Relaxed structures: amorphous Mo57N38Pt5

A learned potential made each cell by melting and quenching, and DFT then relaxed it at 0 K.

A cell of the glass, with its volume free (Mo57N38Pt5), relaxed in r2SCAN:
100
Lattice="10.7766 0 0 0 10.7766 0 0 0 10.7766" pbc="T T T"
N 3.815 6.996 0.016
Mo 0.145 5.39 0.248
Mo 5.233 8.945 0.182
Mo 3.265 10.706 0.158
Mo 8.137 9.655 0.388
Mo 2.174 8.014 0.474
N 4.591 3.297 0.552
Mo 3.639 5.013 0.713
Pt 1.318 1.608 0.909
Mo 7.545 6.909 0.854
N 7.609 3.545 1.115
Mo 10.235 7.992 1.146
N 6.715 8.617 1.51
Mo 3.955 1.83 1.71
Mo 9.492 0.967 1.77
Mo 5.973 4.666 1.789
Pt 1.802 3.828 2.035
N 10.655 6.254 2.109
Mo 7.033 1.992 2.296
Mo 9.706 3.584 2.253
Mo 5.101 7.435 2.296
Mo 1.234 10.126 2.323
N 2.544 8.639 2.359
N 6.77 6.277 2.716
Mo 6.6 10.005 2.911
N 5.267 0.938 2.96
Pt 3.348 5.589 3.132
Mo 8.761 6.513 3.142
Mo 3.936 9.911 3.128
Mo 1.343 7.26 3.151
N 10.282 0.134 3.369
N 6.234 3.493 3.613
N 0.421 3.713 3.707
Mo 0.665 1.748 3.831
N 8.844 4.65 3.758
Mo 9.753 9.1 3.886
N 7.913 8.456 3.991
N 2.144 0.085 4.072
N 10.414 7.165 4.356
Mo 8.674 0.92 4.647
Mo 2.277 3.814 4.731
Mo 6.474 7.348 4.682
Pt 3.824 7.623 4.672
Mo 5.894 1.79 4.85
N 6.874 10.694 4.796
Mo 5.074 4.603 4.852
Mo 10.572 5.283 5.099
Mo 7.583 3.785 5.21
N 4.065 2.961 5.332
Mo 3.136 1.156 5.389
N 0.125 9.516 5.516
Mo 5.188 9.839 5.517
N 10.285 1.602 5.656
N 6.597 5.619 5.702
Mo 2.096 9.392 5.714
N 7.54 1.97 6.152
Mo 7.867 9.429 6.152
N 9.374 4.274 6.317
Mo 2.358 6.261 6.339
Mo 10.549 7.685 6.37
N 6.131 8.252 6.444
N 1.393 4.435 6.455
N 4.837 0.762 6.582
Mo 1.048 2.288 6.755
Mo 8.356 5.907 6.994
Mo 10.465 10.712 7.037
Mo 3.371 3.814 7.107
N 8.753 7.862 7.224
Mo 4.165 7.943 7.288
Mo 9.139 2.511 7.358
Mo 5.925 4.77 7.567
N 2.979 9.488 7.615
N 4.043 5.804 7.69
N 6.916 10.468 7.717
Mo 10.722 5.039 7.827
Mo 6.411 1.72 7.889
Mo 2.056 0.361 8.243
N 5.018 3.131 8.314
Mo 1.483 8.267 8.34
N 2.255 2.436 8.426
Mo 7.114 8.498 8.45
Mo 4.781 10.464 8.435
N 6.882 6.329 8.483
Mo 8.534 10.722 8.824
N 9.542 3.57 9.019
N 5.167 8.475 9.035
Mo 9.589 7.701 9.137
Mo 2.678 6.047 9.184
Mo 8.266 5.103 9.423
Mo 0.575 2.83 9.527
N 1.286 4.685 9.483
Mo 3.719 2.162 9.713
Mo 6.124 3.534 10.038
Mo 5.544 6.333 9.992
N 0.508 8.351 10.11
Mo 0.347 10.319 10.145
Mo 8.439 2.44 10.401
N 9.353 0.5 10.602
Pt 6.098 0.817 10.613
N 9.243 6.404 10.692

A cell of the glass, with its volume free (Mo57N38Pt5), relaxed in r2SCAN:
100
Lattice="10.7266 0 0 0 10.7266 0 0 0 10.7266" pbc="T T T"
N 8.824 3.778 0.035
Mo 8.01 9.047 0.227
Mo 8.694 5.769 0.266
Mo 10.587 8.385 0.274
Mo 1.932 9.93 0.304
Pt 4.254 2.622 0.623
N 0.904 4.109 0.564
Mo 4.577 5.382 0.585
Mo 2.752 7.243 0.712
Mo 4.739 0.09 1.042
Mo 6.999 3.528 0.994
Pt 10.394 0.409 1.407
Mo 7.468 0.732 1.451
Mo 0.322 5.969 1.521
Mo 6.51 7.012 1.468
Mo 10.026 3.377 1.632
N 4.765 8.598 1.622
Mo 2.523 4.299 1.771
Mo 2.208 1.394 2.184
N 6.128 5.122 2.275
Pt 8.93 7.62 2.323
Pt 0.821 8.423 2.707
N 6.928 2.266 2.758
Mo 6.386 9.129 2.774
N 3.891 0.477 2.907
Mo 3.269 9.308 2.935
N 1.373 3.04 3.003
Mo 8.178 5.159 2.958
Mo 4.572 6.42 3.262
N 7.711 10.557 3.414
N 9.376 3.508 3.604
Mo 5.806 3.749 3.666
Mo 5.76 0.845 3.807
Mo 8.787 1.549 3.798
Mo 1.887 6.21 3.927
Mo 9.398 9.575 3.921
Pt 0.884 0.144 4.001
Mo 3.005 3.558 4.216
N 3.25 7.727 4.368
N 4.509 2.323 4.506
Mo 10.162 6.735 4.592
Mo 7.329 7.452 4.609
Mo 0.35 2.924 4.721
N 8.365 5.688 4.921
N 0.464 5.049 4.952
Mo 3.385 0.757 5.128
N 5.584 6.725 5.146
Mo 8.079 3.583 5.228
Mo 4.903 8.731 5.208
N 7.127 1.7 5.324
Mo 1.72 8.719 5.361
N 6.131 4.122 5.623
N 2.772 4.962 5.64
Mo 7.337 10.37 5.56
Mo 4.64 5.338 6.061
Mo 10.144 0.717 6.196
Mo 9.532 8.773 6.296
Mo 5.031 2.55 6.456
N 0.812 2.117 6.597
Mo 1.284 5.843 6.791
N 10.158 6.88 6.768
Mo 2.335 3.257 6.903
Mo 8.345 6.133 6.931
N 0.549 9.778 6.853
N 3.181 0.321 7.079
N 8.521 3.947 7.146
N 2.103 7.649 7.212
Mo 6.735 8.272 7.212
N 4.749 8.716 7.189
Mo 7.778 1.801 7.33
Mo 5.245 10.692 7.441
Mo 10.201 3.118 7.777
N 5.118 5.811 7.939
Mo 2.411 9.462 7.94
N 6.214 2.999 8.153
N 9.618 1.12 8.265
N 0.15 4.909 8.366
Mo 8.036 10.1 8.395
Mo 3.501 6.78 8.575
Mo 10.433 6.868 8.839
Mo 0.053 10.176 8.784
Mo 3.581 1.424 8.858
Mo 4.514 3.98 8.906
N 2.524 3.161 8.981
Mo 7.714 4.109 9.002
N 8.55 6.092 9.047
Mo 6.479 6.558 9.286
N 6.771 8.583 9.315
N 9.475 8.764 9.348
Mo 1.89 5.03 9.438
N 1.764 0.448 9.453
Mo 6.217 1.485 9.569
N 4.909 10.639 9.652
N 3.091 8.484 9.756
Mo 9.158 1.88 10.15
N 6.088 4.631 10.158
N 7.782 0.281 10.267
Mo 4.995 8.631 10.374
N 1.015 6.735 10.509
Mo 1.324 2.165 10.587

A cell of the glass, with its volume free (Mo57N38Pt5), relaxed in r2SCAN:
100
Lattice="10.7614 0 0 0 10.7614 0 0 0 10.7614" pbc="T T T"
N 8.323 3.691 0.096
N 2.265 9.188 0.132
Mo 5.017 5.12 0.396
Pt 6.989 7.694 0.394
Mo 8.287 1.679 0.49
N 5.484 3.097 0.535
N 0.331 4.256 0.495
N 3.537 6.716 0.73
Mo 10.326 6.161 0.811
N 4.53 10.679 0.938
Mo 6.426 10.152 0.985
Mo 2.562 0.142 1.125
Mo 2.09 5.196 1.14
Mo 7.852 5.37 1.098
Mo 10.386 0.828 1.299
N 0.27 7.927 1.641
Mo 9.293 8.963 1.729
N 6.879 1.165 1.796
Mo 3.796 3.213 1.77
Mo 2.343 7.995 1.964
Mo 10.075 3.84 2.211
Mo 5.254 6.946 2.296
Mo 6.411 2.979 2.393
Pt 1.496 2.342 2.474
N 4.933 4.856 2.681
N 8.125 4.024 2.761
N 7.1 6.469 2.877
Mo 4.4 9.615 3.046
N 10.05 10.577 2.958
Mo 8.047 0.452 3.264
N 4.639 2.206 3.303
Mo 8.945 5.823 3.531
Mo 0.579 6.789 3.479
N 3.737 7.737 3.481
Mo 7.149 8.542 3.459
Mo 3.231 5.678 3.574
N 9.182 7.913 3.576
Mo 1.561 10.559 3.606
N 6.224 10.385 3.928
N 1.144 8.654 4.088
Mo 10.31 1.584 4.225
Mo 0.799 4.168 4.41
Mo 6.18 5.308 4.357
Mo 3.064 2.131 4.573
Mo 8.39 3.266 4.729
Mo 9.937 9.386 4.664
Mo 5.757 1.46 4.788
N 2.824 4.23 4.852
N 6.312 3.364 5.201
Mo 4.811 7.457 5.241
N 8.22 5.387 5.31
N 6.854 8.035 5.373
Pt 3.438 10.441 5.437
Mo 6.027 9.786 5.95
Pt 8.53 0.506 6.105
Mo 10.288 5.953 6.09
Mo 1.314 8.334 6.104
Mo 4.541 3.893 6.193
N 5.467 5.753 6.186
Mo 2.347 5.679 6.305
N 10.022 8.074 6.257
Pt 0.797 0.478 6.354
N 3.175 7.507 6.363
N 0.691 4.287 6.483
N 3.051 2.438 6.553
Mo 8.163 8.386 6.943
Mo 10.004 2.899 6.968
Mo 6.845 2.803 7.093
Mo 8.068 5.236 7.243
Mo 4.276 1.299 7.642
Mo 3.734 8.932 7.75
Mo 2.041 3.519 7.839
N 3.664 4.842 7.824
N 5.211 10.209 7.774
N 7.195 6.971 8.005
Mo 10.412 9.378 7.971
Mo 6.956 0.358 8.226
N 8.403 3.44 8.196
N 9.816 5.722 8.183
Mo 5.649 5.598 8.318
N 1.571 8.603 8.342
Mo 0.741 6.688 8.746
N 5.849 1.978 8.781
N 0.433 2.946 8.84
Mo 10.305 1.046 8.923
Mo 6.143 8.605 8.882
N 4.377 7.443 8.958
N 2.945 1.762 9.117
Mo 2.03 10.468 9.193
N 8.44 0.906 9.414
Mo 8.809 7.103 9.392
Mo 3.131 5.887 9.456
Mo 6.684 3.655 9.621
Mo 9.83 4.192 9.571
Mo 8.558 9.715 9.996
Mo 4.453 1.512 10.436
Mo 0.446 8.508 10.405
Mo 1.816 2.719 10.532
N 0.936 0.854 10.581
Mo 4.253 8.666 10.757

A cell of the glass, with its volume free (Mo57N38Pt5), relaxed in r2SCAN:
100
Lattice="10.7374 0 0 0 10.7374 0 0 0 10.7374" pbc="T T T"
N 6.788 3.574 0.011
Mo 4.951 2.599 0.144
N 6.779 6.714 0.146
Mo 1.93 5.68 0.391
Mo 10.385 4.019 0.464
Mo 8.351 10.281 0.547
N 9.174 8.34 0.728
Mo 2.831 0.426 0.768
Mo 5.921 8.842 0.821
N 3.863 6.329 1.014
Mo 5.678 5.191 1.149
N 1.243 7.523 1.099
N 1.639 3.88 1.176
N 7.806 1.39 1.302
Mo 0.55 9.407 1.273
N 4.363 10.097 1.487
N 4.261 3.725 1.56
Mo 3.319 8.305 1.556
Mo 7.877 3.375 1.744
Mo 8.246 6.428 1.663
Mo 5.909 0.755 1.753
Mo 1.266 2.07 2.006
Mo 9.618 1.26 2.32
N 6.927 7.93 2.344
Mo 3.225 5.058 2.702
Mo 9.171 9.013 2.738
Mo 0.412 6.715 2.789
N 6.978 5.004 2.866
Mo 5.363 3.513 3.241
Pt 10.087 4.149 3.202
N 4.718 1.509 3.285
N 4.452 8.285 3.262
N 9.251 7.008 3.358
Mo 3.752 10.404 3.437
Mo 5.644 6.547 3.519
Mo 1.046 10.073 3.649
N 0.238 1.13 3.826
Mo 6.326 9.195 3.777
N 1.756 5.802 3.928
N 3.348 3.638 4.074
Pt 8.178 2.525 4.314
Mo 2.99 7.385 4.374
Mo 8.089 5.633 4.509
Mo 6.157 0.939 4.558
N 8.333 9.245 4.579
N 2.563 9.376 4.798
Mo 3.626 1.988 5.04
Mo 9.822 7.799 5.172
Mo 9.674 10.613 5.163
Mo 10.693 2.529 5.321
N 6.234 5.47 5.297
Mo 4.251 4.932 5.393
Mo 0.706 5.298 5.545
N 1.786 1.797 5.739
N 6.075 9.995 5.665
Mo 6.26 3.399 6.022
Mo 4.174 9.395 6.127
N 5.188 1.63 6.249
Mo 7.465 8.466 6.217
Mo 1.351 8.704 6.366
Pt 8.784 4.212 6.58
N 0.261 6.873 6.629
N 2.587 5.124 6.683
N 5.564 7.782 6.777
Pt 8.773 1.639 7.095
Mo 3.665 7.075 7.056
Mo 0.908 0.64 7.225
Mo 1.845 3.231 7.202
Mo 6.542 6.029 7.214
N 2.637 10.293 7.236
Mo 6.613 0.308 7.293
Mo 9.18 6.631 7.544
Mo 9.492 9.754 7.798
Mo 4.425 1.936 8.093
Mo 4.213 4.489 8.133
N 2.128 7.699 8.124
N 7.446 9.355 8.081
Mo 1.17 5.763 8.325
Mo 6.709 3.151 8.571
Mo 10.257 3.356 8.604
Mo 5.539 8.666 8.604
N 1.094 2.015 8.718
N 6.049 5.12 8.882
N 9.747 8.021 8.92
Mo 3.542 10.14 8.968
Mo 0.907 8.795 9.095
N 2.815 5.168 9.444
N 10 5.205 9.403
N 9.304 0.097 9.632
Mo 7.882 7.94 9.723
Pt 6.124 0.396 9.809
Mo 4.62 6.364 9.813
N 3.514 1.406 9.857
Mo 7.937 5.165 9.946
Mo 2.317 3.094 9.987
Mo 8.448 1.959 10.09
N 4.286 8.482 10.223
N 1.559 10.225 10.223
Mo 0.195 1.112 10.366
Mo 10.387 6.862 10.606

A cell of the glass, with its volume free (Mo57N38Pt5), relaxed in r2SCAN:
100
Lattice="10.8054 0 0 0 10.8054 0 0 0 10.8054" pbc="T T T"
Mo 6.252 5.745 0.292
Mo 8.725 4.671 0.498
N 3.495 7.41 0.5
N 4.141 1.45 0.933
Pt 0.077 8.634 0.865
N 2.762 9.966 0.864
N 1.377 2.17 1.045
Mo 0.807 4.035 1.006
Mo 3.469 5.437 1.001
N 7.076 7.414 1.175
Mo 1.161 0.271 1.258
Mo 6.147 0.944 1.327
N 5.264 4.263 1.295
N 7.34 10.082 1.323
Mo 9.5 2.014 1.628
Pt 10.156 6.286 1.727
Mo 5.059 7.572 1.864
Mo 2.548 8.256 2.077
Mo 7.022 3.543 2.221
Mo 8.462 8.64 2.303
Mo 4.05 10.578 2.35
N 7.741 1.623 2.473
Mo 2.701 2.703 2.588
N 10.55 0.807 2.772
N 10.354 8.894 2.828
N 0.922 3.718 3.039
N 2.264 0.798 3.137
Mo 7.411 6.357 3.106
Mo 4.771 4.873 3.221
Mo 1.922 5.464 3.319
Mo 9.843 4.402 3.471
Mo 6.999 10.539 3.474
N 1.678 7.399 3.642
Pt 5.226 2.057 3.731
N 5.459 6.678 3.742
N 3.256 9.376 3.845
Mo 10.482 7.31 4.128
N 7.909 4.595 4.175
Mo 0.794 1.741 4.325
Mo 9.841 10.123 4.265
Mo 8.207 1.699 4.483
Mo 4.857 8.426 4.456
N 3.277 5.352 4.705
Mo 3.057 0.37 4.977
Mo 7.928 8.416 5.032
N 6.244 9.585 5.198
Mo 3.241 3.389 5.286
Mo 2.048 8.578 5.28
N 9.871 1.117 5.448
Mo 6.662 3.858 5.61
N 1.229 3.321 5.676
Mo 8.541 5.733 5.797
Mo 5.886 0.58 6.041
N 4.136 1.663 6.038
Mo 0.329 5.14 6.024
N 0.74 7.123 5.961
N 7.285 2.108 6.245
N 4.896 4.38 6.348
Mo 4.119 6.378 6.339
Mo 0.617 0.138 6.378
Mo 10.116 8.361 6.53
N 8.2 7.602 6.902
Mo 6.086 8.632 7.085
Pt 3.685 9.575 7.343
Mo 8.632 1.008 7.396
N 7.512 4.789 7.394
N 9.754 10.099 7.482
Mo 2.06 7.18 7.598
Mo 1.484 3.342 7.694
N 5.5 6.766 7.729
Mo 4.19 1.759 7.996
Mo 9.505 4.571 8.029
N 0.836 5.283 8.047
N 9.044 2.721 8.17
Mo 5.544 4.489 8.303
Mo 8.137 9.203 8.442
Mo 7.332 6.549 8.503
Pt 1.973 0.474 8.627
N 0.618 8.221 8.641
N 3.313 3.404 8.662
Mo 6.34 0.436 8.787
N 6.026 2.553 8.79
Mo 2.784 5.226 9.105
Mo 10.597 1.984 9.207
Mo 10.599 9.962 9.318
Mo 4.476 7.598 9.362
N 9.271 5.91 9.498
Mo 0.351 6.609 9.822
Mo 7.866 2.494 9.87
N 4.621 5.585 9.877
Mo 2.208 8.814 9.969
Mo 4.14 10.718 10.222
Mo 2.742 2.394 10.373
Mo 8.579 7.453 10.568
Mo 6.334 9.018 10.603
Mo 8.477 0.062 10.668
Mo 5.292 2.843 10.657
N 9.829 3.12 10.742
N 10.396 0.624 10.797
N 1.674 5.489 10.75

A cell of the glass, with its volume free (Mo57N38Pt5), relaxed in r2SCAN:
100
Lattice="10.7636 0 0 0 10.7636 0 0 0 10.7636" pbc="T T T"
Mo 7.411 1.665 0.121
N 9.603 8.693 0.085
Pt 7.064 6.476 0.208
Mo 3.45 3.112 0.452
Mo 3.031 8.8 0.575
N 1.929 10.45 0.642
Mo 1.225 1.508 0.784
Mo 0.713 4.474 0.815
Mo 9.43 10.733 0.75
Mo 0.288 7.221 1.112
Mo 6.673 3.873 1.176
Mo 4.675 5.761 1.525
Mo 5.872 8.282 1.729
N 4.546 9.899 1.669
N 8.143 1.23 1.958
Mo 8.63 8.572 1.961
Mo 9.254 3.003 2.084
N 4.605 3.85 2.063
Mo 6.419 0.086 2.266
N 2.681 2.079 2.285
Mo 1.033 9.876 2.421
N 9.531 6.735 2.487
N 0.512 3.651 2.598
Mo 2.255 6.745 2.737
Mo 7.69 5.685 2.78
N 4.275 7.302 2.788
N 7.543 3.629 3.039
Mo 2.767 3.964 3.171
Mo 0.789 1.763 3.324
Mo 9.006 0.071 3.359
N 5.481 1.417 3.377
Mo 3.725 9.192 3.354
Mo 10.454 5.241 3.516
Mo 5.521 3.394 3.917
N 6.565 6.967 3.866
Mo 10.544 7.929 3.884
N 1.768 8.477 3.879
Mo 3.508 1.352 4.013
N 8.757 8.89 4.097
N 0.065 0.044 4.166
N 1.648 5.42 4.201
Mo 6.832 8.872 4.229
Mo 4.646 6.323 4.513
N 8.859 5.232 4.66
N 3.982 4.434 4.83
N 8.143 1.154 4.865
Mo 1.794 10.347 4.982
N 3.998 10.345 4.962
Mo 8.345 3.248 5.077
Mo 6.263 0.921 5.237
Mo 7.085 5.707 5.458
Mo 1.761 7.243 5.625
N 6.405 3.869 5.768
Mo 9.945 1.066 5.899
Pt 1.748 2.135 5.98
N 10.53 7.749 6.015
N 6.386 9.466 5.985
Mo 2.156 4.763 6.078
Mo 4.377 8.607 6.195
Mo 4.628 2.894 6.401
Mo 9.715 5.916 6.379
N 5.494 6.746 6.427
Mo 8.57 8.286 6.505
N 2.319 9.18 6.595
N 9.367 10.142 6.819
N 8.854 2.432 7.05
N 5.239 0.953 7.064
Mo 3.372 0.245 7.166
N 2.018 6.26 7.445
Mo 0.344 9.418 7.376
Mo 7.147 3.326 7.513
Mo 10.583 3.305 7.496
Mo 4.052 6.03 7.571
Mo 6.223 9.983 7.849
Mo 6.932 6.483 8.034
N 4.103 8.032 8.123
N 9.705 5.14 8.235
Mo 8.737 0.728 8.264
Pt 0.965 1.062 8.346
N 7.712 8.35 8.315
Pt 2.884 3.235 8.392
Mo 0.855 5.305 8.77
N 0.366 7.989 8.761
N 7.196 4.639 8.861
Mo 5.166 1.769 8.999
Mo 2.324 7.795 8.998
Mo 9.275 7.143 9.208
N 6.973 0.373 9.344
Mo 5.258 4.721 9.45
Mo 3.096 0.524 9.788
Mo 5.06 7.719 9.818
Pt 9.993 2.33 10.113
Mo 0.58 9.618 10.06
N 2.124 4.261 10.16
Mo 8.794 4.59 10.195
Mo 7.663 9.286 10.202
N 5.555 2.931 10.538
N 10.26 5.843 10.626
Mo 5.31 10.341 10.62
Mo 2.885 6.028 10.708
